Relaxed surfaces of Ho4TeSe3 (P63/mmc)

Miller indices refer to the conventional cell with roughly a = 4.1 Å, c = 27.6 Å. A slab's termination, or an adsorbate's site, needn't be the most stable one. Unless it was free, the lattice is the bulk crystal's, which may come from another functional.

A (10-13) slab (32 Ho, 24 Se and 8 Te atoms), relaxed in r2SCAN with the first 23 atoms held:
64
Lattice="4.0725 0 0 2.0363 29.2748 0 0 0 29.0421" pbc="T T F"
Ho 4.073 10.936 12.405
Ho 4.073 18.412 12.781
Ho 2.036 21.717 12.801
Se 2.036 8.901 12.877
Ho 4.073 25.36 12.953
Ho 2.036 28.666 12.973
Ho 4.073 6.867 13.349
Se 2.036 5.01 13.89
Te 4.073 15.689 14.247
Ho 4.073 3.137 14.425
Se 2.036 19.435 14.438
Se 4.073 22.901 14.521
Ho 2.036 13.391 14.617
Se 2.036 26.367 14.604
Te 2.036 0.839 14.795
Se 4.073 11.518 15.152
Ho 2.036 9.661 15.693
Ho 2.036 17.137 16.069
Ho 4.073 20.442 16.089
Se 4.073 7.626 16.165
Ho 2.036 24.086 16.241
Ho 4.073 27.391 16.261
Ho 2.036 5.592 16.638
Te 4.073 18.089 7.531
Se 2.036 22.059 7.898
Ho 2.036 15.932 8.286
Se 4.073 13.933 8.377
Ho 2.036 12.187 9.316
Ho 2.036 19.646 9.278
Se 4.073 10.105 9.503
Ho 4.073 23.051 9.46
Ho 2.036 0.352 9.623
Ho 2.036 26.614 9.701
Ho 2.036 8.196 10.287
Se 4.073 6.25 10.41
Te 2.036 16.975 11.01
Se 4.073 20.696 11.056
Ho 2.036 4.473 11.235
Te 4.073 2.121 11.319
Ho 4.073 14.648 11.262
Se 2.036 24.164 11.271
Se 4.073 27.59 11.393
Se 2.036 12.815 11.935
Se 4.073 3.723 17.096
Te 2.036 14.393 17.641
Se 4.073 18.19 17.704
Ho 2.036 1.903 17.757
Ho 4.073 12.047 17.817
Se 2.036 21.643 17.831
Se 4.073 25.095 17.997
Te 2.036 28.862 18.005
Se 2.036 10.276 18.634
Ho 4.073 8.33 18.755
Ho 4.073 16.024 19.345
Se 2.036 6.433 19.539
Ho 2.036 19.225 19.469
Ho 4.073 4.362 19.712
Ho 2.036 26.223 19.721
Ho 4.073 22.713 19.782
Se 2.036 2.614 20.643
Ho 4.073 0.621 20.741
Se 4.073 20.241 21.022
Se 2.036 23.901 21.186
Te 4.073 27.755 21.495

A (10-13) slab (32 Ho, 24 Se and 8 Te atoms), relaxed in r2SCAN with the first 41 atoms held:
64
Lattice="4.0725 0 0 2.0363 29.2748 0 0 0 31.9746" pbc="T T F"
Se 4.073 6.285 12.068
Te 2.036 16.963 12.425
Ho 2.036 4.412 12.603
Se 4.073 20.71 12.616
Se 2.036 24.176 12.699
Ho 4.073 14.665 12.795
Se 4.073 27.642 12.782
Te 4.073 2.114 12.973
Se 2.036 12.792 13.33
Ho 4.073 10.936 13.871
Ho 4.073 18.412 14.247
Se 2.036 8.901 14.343
Ho 2.036 21.717 14.267
Ho 4.073 25.36 14.419
Ho 2.036 28.666 14.439
Ho 4.073 6.867 14.815
Se 2.036 5.01 15.356
Te 4.073 15.689 15.713
Ho 4.073 3.137 15.891
Se 2.036 19.435 15.905
Se 4.073 22.901 15.987
Ho 2.036 13.391 16.083
Se 2.036 26.367 16.07
Te 2.036 0.839 16.261
Se 4.073 11.518 16.618
Ho 2.036 9.661 17.159
Ho 2.036 17.137 17.535
Se 4.073 7.626 17.632
Ho 4.073 20.442 17.556
Ho 2.036 24.086 17.707
Ho 4.073 27.391 17.728
Ho 2.036 5.592 18.104
Se 4.073 3.735 18.645
Te 2.036 14.414 19.002
Ho 2.036 1.862 19.18
Se 4.073 18.16 19.193
Se 2.036 21.626 19.276
Ho 4.073 12.116 19.372
Se 4.073 25.093 19.359
Te 2.036 28.839 19.55
Se 2.036 10.243 19.907
Ho 4.073 20.77 8.142
Te 4.073 17.931 8.904
Se 2.036 22.348 9.214
Ho 2.036 15.792 9.76
Se 4.073 13.863 9.873
Ho 2.036 12.116 10.743
Ho 2.036 19.69 10.719
Se 4.073 10.062 10.929
Ho 4.073 23.059 10.994
Ho 2.036 26.422 11.237
Ho 2.036 8.208 11.77
Ho 4.073 8.325 20.203
Ho 2.036 19.391 20.805
Se 2.036 6.478 21.043
Ho 4.073 22.765 21.073
Ho 4.073 4.431 21.227
Ho 2.036 26.171 21.229
Se 2.036 2.695 22.102
Ho 4.073 0.775 22.203
Se 4.073 20.239 22.423
Se 2.036 23.61 22.765
Te 4.073 27.928 23.064
Ho 4.073 25.123 23.86

A (10-19) slab (40 Ho, 30 Se and 10 Te atoms), relaxed in r2SCAN with the first 33 atoms held:
80
Lattice="4.0725 0 0 2.0363 41.8645 0 0 0 28.7541" pbc="T T F"
Se 4.073 8.899 12.078
Ho 4.073 36.981 12.279
Te 4.073 40.074 12.269
Ho 2.036 10.915 12.62
Se 4.073 34.186 12.634
Ho 4.073 0.411 13.026
Se 4.073 12.808 13.018
Ho 4.073 31.402 13.003
Se 4.073 28.494 13.227
Se 2.036 2.315 13.437
Ho 2.036 14.712 13.429
Ho 4.073 25.585 13.452
Ho 4.073 4.207 13.835
Se 4.073 22.801 13.82
Te 4.073 16.913 14.185
Ho 4.073 20.006 14.176
Se 2.036 6.224 14.377
Ho 2.036 34.307 14.579
Te 2.036 37.4 14.569
Ho 4.073 8.241 14.919
Se 2.036 31.512 14.934
Se 2.036 10.134 15.317
Ho 2.036 28.728 15.303
Ho 4.073 39.601 15.325
Se 2.036 25.82 15.527
Ho 4.073 12.038 15.728
Se 2.036 41.505 15.736
Ho 2.036 22.911 15.751
Ho 2.036 1.533 16.134
Se 2.036 20.127 16.12
Te 2.036 14.239 16.485
Ho 2.036 17.332 16.475
Se 4.073 3.55 16.677
Te 2.036 3.571 7.581
Ho 2.036 0.375 7.833
Se 4.072 39.435 7.951
Ho 4.072 5.642 8.528
Se 2.036 7.698 8.55
Se 4.072 33.769 8.561
Ho 4.072 36.637 8.613
Se 4.072 28.116 9.182
Ho 4.072 31.008 9.174
Ho 4.073 9.487 9.448
Se 2.036 11.552 9.633
Ho 4.072 25.268 9.74
Ho 2.036 39.624 9.932
Te 4.072 0.868 9.999
Ho 4.072 13.497 10.429
Se 2.036 36.853 10.389
Se 2.036 15.488 10.495
Ho 2.037 3.119 10.609
Ho 2.036 34.054 10.586
Se 2.036 31.197 11.002
Ho 2.036 28.339 11.134
Se 4.073 4.984 11.181
Ho 4.071 17.28 11.314
Ho 2.036 6.942 11.414
Se 2.036 25.594 11.558
Te 2.037 19.65 11.721
Ho 2.036 22.791 11.72
Ho 4.073 31.515 16.737
Te 4.073 34.613 17.031
Ho 2.036 5.458 17.313
Ho 4.073 25.952 17.328
Se 4.073 28.785 17.328
Ho 2.037 36.968 17.434
Se 4.073 7.487 17.608
Se 4.073 23.182 17.837
Ho 4.072 20.334 17.897
Se 4.073 38.75 18.229
Ho 2.037 9.443 18.284
Ho 2.037 40.723 18.296
Se 4.073 17.517 18.48
Ho 4.072 14.723 18.643
Te 4.074 11.619 18.796
Se 2.037 0.779 19.101
Ho 4.073 2.819 19.26
Se 2.036 4.57 20.146
Ho 4.073 6.621 20.222
Te 2.036 8.565 21.156

A (10-19) slab (40 Ho, 30 Se and 10 Te atoms), relaxed in r2SCAN with the first 28 atoms held:
80
Lattice="4.0725 0 0 2.0363 41.8645 0 0 0 26.6462" pbc="T T F"
Ho 4.073 12.038 11.321
Ho 2.036 22.911 11.344
Se 2.036 41.505 11.329
Ho 2.036 1.533 11.727
Se 2.036 20.127 11.712
Te 2.036 14.239 12.078
Ho 2.036 17.332 12.068
Se 4.073 3.55 12.269
Ho 4.073 31.633 12.471
Te 4.073 34.726 12.461
Ho 2.036 5.567 12.811
Se 4.073 28.838 12.826
Se 4.073 7.46 13.209
Ho 4.073 26.054 13.195
Ho 2.036 36.927 13.217
Se 4.073 23.145 13.419
Ho 2.036 9.364 13.62
Ho 4.073 20.237 13.643
Se 4.073 38.831 13.629
Se 4.073 17.453 14.012
Ho 2.036 40.724 14.026
Te 4.073 11.565 14.377
Ho 4.073 14.658 14.367
Se 2.036 0.876 14.569
Ho 2.036 28.959 14.77
Te 2.036 32.052 14.76
Ho 4.073 2.893 15.111
Se 2.036 26.163 15.126
Se 4.073 9.053 7.674
Te 4.072 40.073 7.773
Ho 4.071 36.872 8.014
Se 4.073 34.078 8.146
Ho 2.036 10.826 8.35
Se 4.072 12.91 8.436
Ho 4.072 0.272 8.695
Se 2.036 2.301 8.837
Se 4.073 28.42 8.755
Ho 4.073 31.283 8.808
Ho 2.036 14.696 9.228
Se 4.073 22.86 9.327
Ho 4.074 25.674 9.407
Ho 4.072 4.114 9.638
Te 4.072 17.039 9.612
Se 2.037 6.132 9.899
Ho 4.073 20.133 9.915
Ho 2.037 34.268 10.136
Te 2.035 37.375 10.174
Ho 4.073 8.193 10.323
Se 2.037 31.496 10.585
Ho 2.037 28.696 10.786
Ho 4.072 39.62 10.82
Se 2.037 10.085 10.952
Se 2.037 25.816 11.219
Se 2.036 4.817 15.474
Ho 2.036 23.363 15.535
Se 2.036 20.468 15.622
Ho 4.073 34.197 15.631
Se 2.036 36.179 15.834
Ho 4.072 6.673 16.023
Ho 2.036 17.592 16.054
Se 2.036 14.793 16.257
Ho 4.072 38.082 16.435
Te 2.037 8.917 16.659
Ho 2.036 12.023 16.709
Ho 4.073 26.149 16.926
Se 2.036 40.132 16.965
Ho 2.037 0.295 17.19
Te 4.073 29.24 17.215
Ho 4.073 20.612 17.435
Se 4.072 23.424 17.539
Ho 2.037 31.593 17.639
Se 4.073 2.123 17.993
Ho 4.073 15.004 18.036
Ho 2.037 4.171 18.109
Se 4.072 17.866 18.085
Ho 2.036 35.342 18.398
Se 4.073 33.344 18.488
Se 4.072 12.211 18.695
Ho 4.073 9.412 18.823
Te 4.073 6.218 19.069

A (10-17) slab (32 Ho, 24 Se and 8 Te atoms), relaxed in r2SCAN with the first 26 atoms held:
64
Lattice="4.0725 0 0 2.0363 36.8046 0 0 0 26.1707" pbc="T T F"
Ho 2.036 8.053 11.09
Se 4.073 10.122 11.376
Se 4.073 24.133 11.367
Se 2.036 32.915 11.384
Ho 2.036 12.191 11.662
Se 4.073 14.118 11.82
Ho 2.036 16.059 11.99
Ho 4.073 21.404 12.069
Ho 2.036 30.199 12.098
Te 4.073 18.337 12.465
Se 2.036 27.341 12.683
Te 4.073 36.345 12.901
Ho 2.036 24.484 13.269
Ho 4.073 33.278 13.298
Ho 4.073 1.819 13.377
Se 2.036 3.76 13.547
Ho 4.073 5.687 13.705
Se 2.036 7.756 13.991
Se 2.036 21.768 13.983
Se 4.073 30.549 14
Ho 4.073 9.825 14.277
Se 2.036 11.752 14.436
Ho 4.073 13.693 14.606
Ho 2.036 19.038 14.685
Ho 4.073 27.833 14.713
Te 2.036 15.971 15.081
Te 2.036 4.291 7.618
Se 2.036 8.468 8.13
Ho 2.037 1.175 8.212
Ho 4.072 6.449 8.284
Se 2.036 12.423 8.63
Ho 4.072 10.353 8.707
Se 4.072 35.225 8.653
Se 2.036 26.264 8.757
Se 2.036 16.42 8.982
Ho 4.072 14.458 9.163
Ho 4.072 18.289 9.57
Ho 4.073 32.548 9.633
Te 2.036 20.649 9.671
Ho 2.036 23.696 9.676
Se 4.073 29.761 10.058
Te 4.073 1.872 10.32
Ho 4.072 26.98 10.541
Ho 2.036 35.599 10.613
Ho 2.036 4.151 10.717
Se 4.073 6.09 10.973
Se 4.073 24.971 15.192
Te 2.036 33.887 15.715
Ho 2.036 30.759 15.832
Ho 4.075 36.303 15.796
Ho 4.072 22.15 15.969
Ho 2.038 3.353 16.203
Se 4.074 1.377 16.371
Se 4.073 19.43 16.516
Se 4.073 5.405 16.734
Ho 2.037 7.478 16.66
Se 2.036 28.109 16.713
Ho 2.037 25.301 16.976
Ho 2.037 11.397 17.117
Se 4.073 9.371 17.236
Ho 4.072 16.724 17.333
Te 4.074 13.552 17.75
Se 2.036 22.624 17.937
Ho 2.037 19.749 18.335

A (1 0 -1 10) slab (40 Ho, 30 Se and 10 Te atoms), relaxed in r2SCAN with the first 28 atoms held:
80
Lattice="4.0725 0 0 0 44.598 0 0 0 26.0107" pbc="T T F"
Se 0 16.569 11.145
Te 0 10.67 11.207
Ho 0 13.759 11.356
Ho 2.036 36.058 11.356
Ho 0 1.972 11.492
Se 0 37.939 11.865
Se 2.036 3.841 11.987
Ho 2.036 39.808 12.36
Ho 0 5.722 12.496
Ho 2.036 28.021 12.496
Te 2.036 31.11 12.646
Se 2.036 25.211 12.707
Ho 2.036 22.411 12.931
Se 2.036 19.495 13.005
Se 0 41.794 13.005
Ho 2.036 16.579 13.079
Se 2.036 13.78 13.304
Te 2.036 7.881 13.365
Ho 2.036 10.97 13.515
Ho 0 33.269 13.515
Ho 2.036 43.781 13.651
Se 2.036 35.149 14.023
Se 0 1.052 14.146
Ho 0 37.019 14.518
Ho 2.036 2.933 14.655
Ho 0 25.232 14.655
Te 0 28.321 14.804
Se 0 22.422 14.865
Se 2.036 9.75 7.756
Se 2.036 30.701 8.283
Ho 2.036 33.495 8.345
Te 2.036 36.691 8.29
Ho 0 11.442 8.383
Ho 2.036 0.765 8.458
Se 0 2.78 8.573
Se 2.036 25.048 8.615
Ho 2.036 27.896 8.821
Te 2.036 13.753 8.88
Se 2.036 19.505 8.865
Ho 2.036 22.29 9.144
Ho 2.036 16.778 9.346
Ho 0 38.71 9.264
Ho 2.036 4.669 9.434
Se 2.036 40.72 9.532
Se 0 6.607 9.655
Ho 0 42.641 10.236
Ho 2.036 8.455 10.302
Ho 0 30.791 10.269
Te 0 33.879 10.529
Se 0 28.006 10.608
Ho 0 25.202 10.664
Ho 0 19.416 10.882
Se 0 22.306 10.952
Se 2.036 44.56 11.005
Se 2.036 39.029 15.005
Se 0 16.685 15.058
Ho 0 19.575 15.129
Ho 0 13.789 15.347
Se 0 10.985 15.403
Te 0 5.111 15.481
Ho 0 8.2 15.742
Ho 2.036 30.536 15.709
Ho 0 40.948 15.774
Se 0 32.384 16.356
Se 2.036 42.869 16.479
Ho 2.036 34.322 16.577
Ho 0 0.281 16.747
Ho 2.036 22.212 16.665
Ho 2.036 16.701 16.867
Se 2.036 19.486 17.146
Te 2.036 25.237 17.131
Ho 2.036 11.095 17.19
Se 2.036 13.943 17.396
Se 0 36.211 17.438
Ho 0 27.549 17.627
Ho 2.036 38.226 17.552
Te 2.036 2.3 17.721
Ho 2.036 5.496 17.666
Se 2.036 8.289 17.728
Se 2.036 29.241 18.254
